Relaxed crystal structures

Hg5Cd12SnSe6S12 (Cm), relaxed in r2SCAN+rVV10:
{"group": "Cm", "cell": {"a": 15.512, "b": 12.904, "c": 9.9, "beta": 105.26}, "sites": [["Sn", "2a", 0.0835, 0, 0.1348], ["Hg", "2a", 0.3826, 0, 0.7772], ["Hg", "2a", 0.7271, 0, 0.4515], ["Hg", "2a", 0.1097, 0, 0.7182], ["Hg", "2a", 0.4379, 0, 0.3866], ["Hg", "2a", 0.7716, 0, 0.0428], ["Se", "2a", 0.2604, 0, 0.9246], ["Se", "2a", 0.5942, 0, 0.5777], ["Se", "2a", 0.9308, 0, 0.2364], ["Se", "2a", 0.9816, 0, 0.8565], ["Se", "2a", 0.3026, 0, 0.5056], ["Se", "2a", 0.6466, 0, 0.1801], ["Cd", "4b", 0.2745, 0.1789, 0.066], ["Cd", "4b", 0.6055, 0.1708, 0.7298], ["Cd", "4b", 0.9436, 0.1689, 0.3945], ["Cd", "4b", 0.8853, 0.1704, 0.7823], ["Cd", "4b", 0.217, 0.1811, 0.4501], ["Cd", "4b", 0.5417, 0.1606, 0.1079], ["S", "4b", 0.1532, 0.1982, 0.1899], ["S", "4b", 0.4776, 0.1658, 0.8457], ["S", "4b", 0.8202, 0.1651, 0.5204], ["S", "4b", 0.094, 0.1687, 0.5763], ["S", "4b", 0.425, 0.1688, 0.2436], ["S", "4b", 0.7594, 0.168, 0.9016]]}

Hg5Cd12GeSe6S12 (Cm), relaxed in r2SCAN+rVV10:
{"group": "Cm", "cell": {"a": 15.424, "b": 12.77, "c": 9.945, "beta": 104.67}, "sites": [["Ge", "2a", 0.0744, 0, 0.1112], ["Hg", "2a", 0.3859, 0, 0.7854], ["Hg", "2a", 0.7289, 0, 0.4505], ["Hg", "2a", 0.1047, 0, 0.7191], ["Hg", "2a", 0.4405, 0, 0.387], ["Hg", "2a", 0.7799, 0, 0.042], ["Se", "2a", 0.257, 0, 0.9201], ["Se", "2a", 0.5961, 0, 0.5772], ["Se", "2a", 0.9405, 0, 0.2308], ["Se", "2a", 0.9736, 0, 0.8493], ["Se", "2a", 0.3089, 0, 0.5148], ["Se", "2a", 0.652, 0, 0.1797], ["Cd", "4b", 0.2722, 0.1753, 0.0691], ["Cd", "4b", 0.6066, 0.1706, 0.7308], ["Cd", "4b", 0.947, 0.1697, 0.3907], ["Cd", "4b", 0.882, 0.1747, 0.7758], ["Cd", "4b", 0.2179, 0.1769, 0.4501], ["Cd", "4b", 0.5471, 0.1638, 0.1116], ["S", "4b", 0.148, 0.1819, 0.1923], ["S", "4b", 0.4805, 0.1666, 0.8514], ["S", "4b", 0.8213, 0.1673, 0.5151], ["S", "4b", 0.094, 0.1691, 0.5762], ["S", "4b", 0.425, 0.1676, 0.2399], ["S", "4b", 0.7592, 0.1707, 0.9038]]}

PbHg5Cd12Se6S12 (Cm), relaxed in r2SCAN+rVV10:
{"group": "Cm", "cell": {"a": 15.566, "b": 12.796, "c": 9.997, "beta": 104.94}, "sites": [["Pb", "2a", 0.0727, 0, 0.1176], ["Hg", "2a", 0.3871, 0, 0.7842], ["Hg", "2a", 0.7275, 0, 0.4516], ["Hg", "2a", 0.1079, 0, 0.7132], ["Hg", "2a", 0.4398, 0, 0.3855], ["Hg", "2a", 0.772, 0, 0.0443], ["Se", "2a", 0.258, 0, 0.9183], ["Se", "2a", 0.5942, 0, 0.5774], ["Se", "2a", 0.925, 0, 0.2431], ["Se", "2a", 0.973, 0, 0.8322], ["Se", "2a", 0.3088, 0, 0.5139], ["Se", "2a", 0.6473, 0, 0.1824], ["Cd", "4b", 0.2776, 0.1772, 0.0654], ["Cd", "4b", 0.6054, 0.171, 0.7304], ["Cd", "4b", 0.9417, 0.1711, 0.3969], ["Cd", "4b", 0.881, 0.1741, 0.7781], ["Cd", "4b", 0.2168, 0.1765, 0.4518], ["Cd", "4b", 0.5466, 0.1653, 0.1117], ["S", "4b", 0.1587, 0.1925, 0.1939], ["S", "4b", 0.4802, 0.1675, 0.8516], ["S", "4b", 0.8178, 0.1678, 0.5196], ["S", "4b", 0.0925, 0.1701, 0.5733], ["S", "4b", 0.4269, 0.1688, 0.2415], ["S", "4b", 0.758, 0.1686, 0.9016]]}

PbHg6Cd11Se6S12 (P1), relaxed in r2SCAN+rVV10:
{"group": "P1", "cell": {"a": 9.946, "b": 10.128, "c": 10.135, "alpha": 102.35, "beta": 102.18, "gamma": 77.71}, "sites": [["Pb", "1a", 0.3303, 0.7338, 0.1023], ["Hg", "1a", 0.0526, 0.0657, 0.1205], ["Hg", "1a", 0.3954, 0.3924, 0.7903], ["Hg", "1a", 0.7077, 0.7253, 0.4356], ["Hg", "1a", 0.1095, 0.1067, 0.7151], ["Hg", "1a", 0.4453, 0.4211, 0.3977], ["Hg", "1a", 0.7707, 0.7803, 0.0431], ["Se", "1a", 0.2563, 0.267, 0.9099], ["Se", "1a", 0.599, 0.59, 0.5739], ["Se", "1a", 0.9319, 0.922, 0.242], ["Se", "1a", 0.9858, 0.9782, 0.8507], ["Se", "1a", 0.3078, 0.3086, 0.5253], ["Se", "1a", 0.6284, 0.6566, 0.168], ["Cd", "1a", 0.0964, 0.4425, 0.0718], ["Cd", "1a", 0.4486, 0.1129, 0.0599], ["Cd", "1a", 0.4386, 0.7813, 0.7191], ["Cd", "1a", 0.7826, 0.4361, 0.7337], ["Cd", "1a", 0.7721, 0.1083, 0.3955], ["Cd", "1a", 0.1078, 0.7601, 0.4034], ["Cd", "1a", 0.7135, 0.054, 0.7779], ["Cd", "1a", 0.0442, 0.7074, 0.7717], ["Cd", "1a", 0.0376, 0.3884, 0.4472], ["Cd", "1a", 0.3871, 0.0444, 0.4504], ["Cd", "1a", 0.7088, 0.3868, 0.1134], ["S", "1a", 0.9693, 0.3225, 0.1891], ["S", "1a", 0.3181, 0.0156, 0.1937], ["S", "1a", 0.3087, 0.6487, 0.8185], ["S", "1a", 0.6571, 0.3135, 0.8539], ["S", "1a", 0.6497, 0.986, 0.5188], ["S", "1a", 0.9705, 0.6465, 0.5157], ["S", "1a", 0.9223, 0.26, 0.5718], ["S", "1a", 0.258, 0.9224, 0.5645], ["S", "1a", 0.2518, 0.5725, 0.26], ["S", "1a", 0.6007, 0.2574, 0.2399], ["S", "1a", 0.5868, 0.9333, 0.8985], ["S", "1a", 0.9312, 0.5906, 0.9086]]}

Hg6Cd11SnSe6S12 (P1), relaxed in r2SCAN+rVV10:
{"group": "P1", "cell": {"a": 9.838, "b": 10.143, "c": 10.152, "alpha": 102.61, "beta": 102.33, "gamma": 77.61}, "sites": [["Sn", "1a", 0.3054, 0.7419, 0.0946], ["Hg", "1a", 0.0503, 0.0728, 0.1227], ["Hg", "1a", 0.3947, 0.3904, 0.7903], ["Hg", "1a", 0.7018, 0.7237, 0.426], ["Hg", "1a", 0.1093, 0.1059, 0.7147], ["Hg", "1a", 0.4466, 0.4183, 0.4027], ["Hg", "1a", 0.7632, 0.7811, 0.0433], ["Se", "1a", 0.2545, 0.2683, 0.911], ["Se", "1a", 0.6025, 0.5899, 0.5737], ["Se", "1a", 0.9317, 0.9212, 0.2394], ["Se", "1a", 0.9892, 0.978, 0.8527], ["Se", "1a", 0.306, 0.3061, 0.5253], ["Se", "1a", 0.603, 0.6646, 0.1602], ["Cd", "1a", 0.0993, 0.4492, 0.0752], ["Cd", "1a", 0.4486, 0.1146, 0.0604], ["Cd", "1a", 0.4391, 0.7804, 0.7172], ["Cd", "1a", 0.7841, 0.4366, 0.7359], ["Cd", "1a", 0.7727, 0.1071, 0.3947], ["Cd", "1a", 0.1097, 0.7575, 0.3984], ["Cd", "1a", 0.7152, 0.054, 0.7773], ["Cd", "1a", 0.0453, 0.7074, 0.7707], ["Cd", "1a", 0.0337, 0.3908, 0.4476], ["Cd", "1a", 0.3875, 0.0419, 0.4489], ["Cd", "1a", 0.7013, 0.3952, 0.1135], ["S", "1a", 0.9668, 0.3297, 0.1889], ["S", "1a", 0.3213, 0.0096, 0.1914], ["S", "1a", 0.3145, 0.6485, 0.824], ["S", "1a", 0.6591, 0.3133, 0.8548], ["S", "1a", 0.6521, 0.9845, 0.5185], ["S", "1a", 0.9693, 0.6491, 0.5134], ["S", "1a", 0.9222, 0.2603, 0.5719], ["S", "1a", 0.2575, 0.9215, 0.5633], ["S", "1a", 0.2654, 0.5752, 0.2587], ["S", "1a", 0.6024, 0.2586, 0.2403], ["S", "1a", 0.585, 0.9359, 0.8964], ["S", "1a", 0.9308, 0.5939, 0.9106]]}

Hg6Cd11SnSe6S12 (P1), no spin, relaxed in r2SCAN+rVV10:
{"group": "P1", "cell": {"a": 10.155, "b": 9.969, "c": 9.981, "alpha": 100.76, "beta": 103.15, "gamma": 76.81}, "sites": [["Cd", "1a", 0.3054, 0.7419, 0.0946], ["Hg", "1a", -0.0131, 0.0896, 0.0835], ["Hg", "1a", 0.2892, 0.4128, 0.7671], ["Hg", "1a", 0.6602, 0.7351, 0.4422], ["Hg", "1a", 0.0383, 0.1165, 0.663], ["Hg", "1a", 0.3902, 0.4567, 0.383], ["Hg", "1a", 0.7012, 0.8006, 0.044], ["Se", "1a", 0.1626, 0.2791, 0.8829], ["Se", "1a", 0.5558, 0.591, 0.5811], ["Se", "1a", 0.8636, 0.9547, 0.217], ["Se", "1a", 0.9001, 1.0181, 0.8139], ["Se", "1a", 0.2427, 0.332, 0.4924], ["Se", "1a", 0.5763, 0.6673, 0.1686], ["Cd", "1a", 0.0329, 0.4838, 0.0467], ["Cd", "1a", 0.3664, 0.1266, 0.0367], ["Cd", "1a", 0.3814, 0.7824, 0.7148], ["Sn", "1a", 0.7585, 0.4134, 0.7495], ["Cd", "1a", 0.6955, 0.1208, 0.369], ["Cd", "1a", 0.048, 0.7873, 0.3715], ["Cd", "1a", 0.6265, 0.0768, 0.7597], ["Cd", "1a", -0.0158, 0.7488, 0.7563], ["Cd", "1a", -0.0242, 0.4114, 0.4071], ["Cd", "1a", 0.3185, 0.0612, 0.4214], ["Cd", "1a", 0.6385, 0.3944, 0.0892], ["S", "1a", 0.9008, 0.3505, 0.1486], ["S", "1a", 0.2452, 0.0033, 0.1611], ["S", "1a", 0.2422, 0.677, 0.8333], ["S", "1a", 0.5503, 0.3352, 0.8315], ["S", "1a", 0.5784, 0.9999, 0.4975], ["S", "1a", 0.9234, 0.6698, 0.4964], ["S", "1a", 0.8546, 0.2776, 0.5172], ["S", "1a", 0.2056, 0.9307, 0.5465], ["S", "1a", 0.1988, 0.6112, 0.2241], ["S", "1a", 0.5166, 0.2747, 0.2132], ["S", "1a", 0.5128, 0.9504, 0.8848], ["S", "1a", 0.8607, 0.6409, 0.889]]}

Hg8Cd15SnSe8S16 (P1), relaxed in r2SCAN+rVV10:
{"group": "P1", "cell": {"a": 12.545, "b": 10.105, "c": 10.014, "alpha": 93.26, "beta": 88.61, "gamma": 89.69}, "sites": [["Sn", "1a", 0.215, 0.4165, 0.0429], ["Hg", "1a", -0.0123, 0.0671, 0.9038], ["Hg", "1a", 0.0093, 0.5912, 0.4013], ["Hg", "1a", 0.4986, 0.3424, 0.6689], ["Hg", "1a", 0.4996, 0.836, 0.1593], ["Hg", "1a", 0.0063, 0.1773, 0.328], ["Hg", "1a", -0.008, 0.6547, 0.8229], ["Hg", "1a", 0.5097, 0.4104, 0.1028], ["Hg", "1a", 0.5098, 0.9107, 0.5912], ["Se", "1a", 0.0271, 0.3995, 0.2002], ["Se", "1a", -0.0038, 0.8838, 0.7076], ["Se", "1a", 0.4952, 0.6367, 0.9749], ["Se", "1a", 0.5059, 0.1425, 0.4806], ["Se", "1a", -0.0054, 0.975, 0.1446], ["Se", "1a", 0.0004, 0.4655, 0.6294], ["Se", "1a", 0.4962, 0.2244, 0.8998], ["Se", "1a", 0.5068, 0.7232, 0.3937], ["Cd", "1a", 0.8446, 0.4088, 0.0684], ["Cd", "1a", 0.1759, 0.9139, 0.573], ["Cd", "1a", 0.8279, 0.912, 0.5604], ["Cd", "1a", 0.323, 0.6691, 0.8303], ["Cd", "1a", 0.6695, 0.6604, 0.8244], ["Cd", "1a", 0.3374, 0.1549, 0.3301], ["Cd", "1a", 0.6754, 0.1597, 0.3218], ["Cd", "1a", 0.1705, 0.8355, 0.1646], ["Cd", "1a", 0.8267, 0.8198, 0.1582], ["Cd", "1a", 0.1716, 0.3158, 0.6592], ["Cd", "1a", 0.8268, 0.32, 0.6582], ["Cd", "1a", 0.325, 0.072, 0.9075], ["Cd", "1a", 0.6686, 0.0753, 0.9121], ["Cd", "1a", 0.3351, 0.5797, 0.4296], ["Cd", "1a", 0.6758, 0.5688, 0.411], ["S", "1a", 0.1567, 0.2056, 0.879], ["S", "1a", 0.8288, 0.2252, 0.8866], ["S", "1a", 0.1775, 0.7297, 0.3883], ["S", "1a", 0.8345, 0.7204, 0.3845], ["S", "1a", 0.3266, 0.4769, 0.6539], ["S", "1a", 0.6693, 0.4763, 0.6407], ["S", "1a", 0.3329, 0.9799, 0.1389], ["S", "1a", 0.6689, 0.9752, 0.1391], ["S", "1a", 0.1694, 0.1373, 0.4718], ["S", "1a", 0.8355, 0.1412, 0.4698], ["S", "1a", 0.1547, 0.6616, 0.9739], ["S", "1a", 0.8274, 0.636, 0.975], ["S", "1a", 0.3463, 0.3888, 0.2565], ["S", "1a", 0.6834, 0.3866, 0.2257], ["S", "1a", 0.3335, 0.8892, 0.7236], ["S", "1a", 0.675, 0.8886, 0.7297]]}

Hg5Cd12GeSe6S12 (Cm), no spin, relaxed in r2SCAN+rVV10:
{"group": "Cm", "cell": {"a": 15.387, "b": 12.812, "c": 9.975, "beta": 105.43}, "sites": [["Hg", "2a", 0.0744, 0, 0.1112], ["Hg", "2a", 0.4094, 0, 0.7791], ["Hg", "2a", 0.7323, 0, 0.4417], ["Hg", "2a", 0.1273, 0, 0.7151], ["Ge", "2a", 0.4556, 0, 0.3533], ["Hg", "2a", 0.7831, 0, 0.0424], ["Se", "2a", 0.2809, 0, 0.9126], ["Se", "2a", 0.599, 0, 0.5678], ["Se", "2a", 0.9403, 0, 0.2334], ["Se", "2a", 0.9942, 0, 0.8399], ["Se", "2a", 0.337, 0, 0.502], ["Se", "2a", 0.6519, 0, 0.1706], ["Cd", "4b", 0.2897, 0.1767, 0.0555], ["Cd", "4b", 0.6188, 0.1744, 0.7184], ["Cd", "4b", 0.9556, 0.1624, 0.3969], ["Cd", "4b", 0.8944, 0.1694, 0.7726], ["Cd", "4b", 0.2339, 0.1698, 0.438], ["Cd", "4b", 0.5602, 0.1775, 0.1053], ["S", "4b", 0.165, 0.1683, 0.1777], ["S", "4b", 0.495, 0.1719, 0.843], ["S", "4b", 0.8272, 0.1662, 0.5116], ["S", "4b", 0.1111, 0.1659, 0.5661], ["S", "4b", 0.4399, 0.1854, 0.2337], ["S", "4b", 0.7704, 0.1668, 0.8958]]}

Hg5Cd12SnSe6S12 (Cm), relaxed in r2SCAN+rVV10:
{"group": "Cm", "cell": {"a": 15.371, "b": 12.796, "c": 10.101, "beta": 106.92}, "sites": [["Hg", "2a", 0.0744, 0, 0.1112], ["Hg", "2a", 0.4024, 0, 0.8072], ["Hg", "2a", 0.7195, 0, 0.4363], ["Hg", "2a", 0.1223, 0, 0.7182], ["Sn", "2a", 0.4128, 0, 0.3307], ["Hg", "2a", 0.7837, 0, 0.0419], ["Se", "2a", 0.2726, 0, 0.9287], ["Se", "2a", 0.5785, 0, 0.5432], ["Se", "2a", 0.9407, 0, 0.2351], ["Se", "2a", 0.9892, 0, 0.8428], ["Se", "2a", 0.3204, 0, 0.5348], ["Se", "2a", 0.6506, 0, 0.1639], ["Cd", "4b", 0.2873, 0.1847, 0.0562], ["Cd", "4b", 0.6057, 0.1664, 0.7102], ["Cd", "4b", 0.945, 0.1616, 0.3966], ["Cd", "4b", 0.8875, 0.1689, 0.7719], ["Cd", "4b", 0.2225, 0.17, 0.4486], ["Cd", "4b", 0.5629, 0.1809, 0.1039], ["S", "4b", 0.1683, 0.1666, 0.1857], ["S", "4b", 0.4897, 0.1726, 0.8449], ["S", "4b", 0.8186, 0.1649, 0.5111], ["S", "4b", 0.1007, 0.167, 0.5724], ["S", "4b", 0.4433, 0.1918, 0.2292], ["S", "4b", 0.7617, 0.1643, 0.8884]]}

Hg5Cd12GeSe6S12 (Cm), relaxed in r2SCAN+rVV10:
{"group": "Cm", "cell": {"a": 15.506, "b": 12.477, "c": 10.021, "beta": 104.83}, "sites": [["Hg", "2a", 0.0591, 0, 0.1183], ["Hg", "2a", 0.393, 0, 0.8048], ["Hg", "2a", 0.7138, 0, 0.4835], ["Hg", "2a", 0.096, 0, 0.6995], ["Ge", "2a", 0.3334, 0, 0.2714], ["Hg", "2a", 0.7667, 0, 0.0508], ["Se", "2a", 0.2501, 0, 0.9], ["Se", "2a", 0.5639, 0, 0.5473], ["Se", "2a", 0.9235, 0, 0.2384], ["Se", "2a", 0.9781, 0, 0.8501], ["Se", "2a", 0.3206, 0, 0.5176], ["Se", "2a", 0.6487, 0, 0.197], ["Cd", "4b", 0.2635, 0.1798, 0.0492], ["Cd", "4b", 0.5994, 0.1596, 0.7191], ["Cd", "4b", 0.9343, 0.1734, 0.3936], ["Cd", "4b", 0.8794, 0.1724, 0.7774], ["Cd", "4b", 0.2125, 0.1691, 0.4489], ["Cd", "4b", 0.5444, 0.1647, 0.1195], ["S", "4b", 0.1459, 0.1733, 0.1878], ["S", "4b", 0.4826, 0.1709, 0.8589], ["S", "4b", 0.8125, 0.1687, 0.5198], ["S", "4b", 0.0861, 0.1734, 0.5654], ["S", "4b", 0.4147, 0.1606, 0.2358], ["S", "4b", 0.7514, 0.1639, 0.8917]]}

Hg5Cd12GeSe6S12 (P1), relaxed in r2SCAN+rVV10:
{"group": "P1", "cell": {"a": 9.993, "b": 9.97, "c": 9.947, "alpha": 102.13, "beta": 101.54, "gamma": 78.29}, "sites": [["Ge", "1a", 0.8886, 0.3342, 0.8288], ["Hg", "1a", 0.3807, 0.3937, 0.7755], ["Hg", "1a", 0.7047, 0.7195, 0.466], ["Hg", "1a", 0.1235, 0.087, 0.7087], ["Hg", "1a", 0.4526, 0.461, 0.402], ["Hg", "1a", 0.7728, 0.7754, 0.0554], ["Se", "1a", 0.2638, 0.2571, 0.911], ["Se", "1a", 0.6252, 0.567, 0.605], ["Se", "1a", 0.9314, 0.9312, 0.245], ["Se", "1a", 0.9799, 0.9757, 0.8483], ["Se", "1a", 0.3079, 0.3137, 0.5072], ["Se", "1a", 0.6474, 0.646, 0.1878], ["Cd", "1a", 0.0602, 0.0622, 0.1162], ["Cd", "1a", 0.1102, 0.4471, 0.0755], ["Cd", "1a", 0.4501, 0.1017, 0.0679], ["Cd", "1a", 0.4492, 0.762, 0.7267], ["Cd", "1a", 0.768, 0.1145, 0.4009], ["Cd", "1a", 0.1095, 0.7664, 0.3975], ["Cd", "1a", 0.7081, 0.0552, 0.7832], ["Cd", "1a", 0.0479, 0.7021, 0.7779], ["Cd", "1a", 0.0363, 0.3919, 0.4548], ["Cd", "1a", 0.3899, 0.0441, 0.4443], ["Cd", "1a", 0.7167, 0.3738, 0.113], ["Cd", "1a", 0.3795, 0.7201, 0.1117], ["S", "1a", 0.9786, 0.32, 0.1913], ["S", "1a", 0.3171, 0.9808, 0.1839], ["S", "1a", 0.3094, 0.6541, 0.8516], ["S", "1a", 0.6541, 0.3215, 0.846], ["S", "1a", 0.6478, 0.9854, 0.5213], ["S", "1a", 0.9778, 0.6513, 0.5178], ["S", "1a", 0.9232, 0.2618, 0.5869], ["S", "1a", 0.2759, 0.909, 0.567], ["S", "1a", 0.2641, 0.5955, 0.2433], ["S", "1a", 0.5943, 0.2587, 0.2437], ["S", "1a", 0.591, 0.9254, 0.9052], ["S", "1a", 0.9236, 0.5773, 0.9039]]}
